Relaxed crystal structures

Hf8MnPd3 (P4/mmm), relaxed in r2SCAN:
{"group": "P4/mmm", "cell": {"a": 3.244, "c": 22.165}, "sites": [["Hf", "2g", 0, 0, 0.1751], ["Hf", "2g", 0, 0, 0.331], ["Hf", "2h", 0.5, 0.5, 0.0835], ["Hf", "2h", 0.5, 0.5, 0.4218], ["Mn", "1a", 0, 0, 0], ["Pd", "1b", 0, 0, 0.5], ["Pd", "2h", 0.5, 0.5, 0.2526]]}

Mn4PdCu (P4/mmm), relaxed in r2SCAN:
{"group": "P4/mmm", "cell": {"a": 3.169, "c": 8.41}, "sites": [["Cu", "1a", 0, 0, 0], ["Mn", "2h", 0.5, 0.5, 0.1602], ["Mn", "2g", 0, 0, 0.3258], ["Pd", "1d", 0.5, 0.5, 0.5]]}

Mn2PdPt (Pmmm), relaxed in r2SCAN:
{"group": "Pmmm", "cell": {"a": 2.833, "b": 3.654, "c": 5.677}, "sites": [["Mn", "2q", 0, 0, 0.2516], ["Pd", "1f", 0.5, 0.5, 0], ["Pt", "1h", 0.5, 0.5, 0.5]]}

Mn4PdZn (P4/mmm), relaxed in r2SCAN:
{"group": "P4/mmm", "cell": {"a": 3.216, "c": 8.411}, "sites": [["Zn", "1a", 0, 0, 0], ["Mn", "2h", 0.5, 0.5, 0.1668], ["Mn", "2g", 0, 0, 0.3323], ["Pd", "1d", 0.5, 0.5, 0.5]]}

Mn4PdPt (P4/mmm), relaxed in r2SCAN:
{"group": "P4/mmm", "cell": {"a": 3.229, "c": 8.538}, "sites": [["Pt", "1a", 0, 0, 0], ["Mn", "2h", 0.5, 0.5, 0.17], ["Mn", "2g", 0, 0, 0.3337], ["Pd", "1d", 0.5, 0.5, 0.5]]}

Mn6PdAu2 (Immm), relaxed in r2SCAN:
{"group": "Immm", "cell": {"a": 9.721, "b": 3.35, "c": 8.492}, "sites": [["Pd", "2a", 0, 0, 0], ["Au", "4e", 0.3305, 0, 0], ["Mn", "4i", 0, 0, 0.3308], ["Mn", "8m", 0.337, 0, 0.3323]]}

Mn8PdAu (P4/mmm), relaxed in r2SCAN:
{"group": "P4/mmm", "cell": {"a": 3.241, "c": 14.418}, "sites": [["Au", "1a", 0, 0, 0], ["Mn", "2h", 0.5, 0.5, 0.1021], ["Mn", "2g", 0, 0, 0.2004], ["Mn", "2h", 0.5, 0.5, 0.3026], ["Mn", "2g", 0, 0, 0.4031], ["Pd", "1d", 0.5, 0.5, 0.5]]}

Mn4PdAg (P4/mmm), relaxed in r2SCAN:
{"group": "P4/mmm", "cell": {"a": 3.247, "c": 8.668}, "sites": [["Ag", "1a", 0, 0, 0], ["Mn", "2h", 0.5, 0.5, 0.1773], ["Mn", "2g", 0, 0, 0.3365], ["Pd", "1d", 0.5, 0.5, 0.5]]}

MnPdAs (P21/m), relaxed in r2SCAN:
{"group": "P2_1/m", "cell": {"a": 4.057, "b": 3.773, "c": 6.229, "beta": 99.55}, "sites": [["Mn", "2e", 0.2443, 0.25, 0.4977], ["Pd", "2e", 0.6932, 0.25, 0.1826], ["As", "2e", 0.7896, 0.25, 0.7816]]}

Mn6PdAu2 (Fmmm), relaxed in r2SCAN:
{"group": "Fmmm", "cell": {"a": 13.965, "b": 4.655, "c": 8.507}, "sites": [["Pd", "4a", 0, 0, 0], ["Au", "8g", 0.335, 0, 0], ["Mn", "8i", 0, 0, 0.3306], ["Mn", "16n", 0.3346, 0, 0.332]]}

Mn6PdAu2 (I4/mmm), relaxed in r2SCAN:
{"group": "I4/mmm", "cell": {"a": 3.28, "c": 25.996}, "sites": [["Pd", "2a", 0, 0, 0], ["Mn", "4e", 0, 0, 0.4457], ["Au", "4e", 0, 0, 0.1113], ["Mn", "4e", 0, 0, 0.3327], ["Mn", "4e", 0, 0, 0.2218]]}
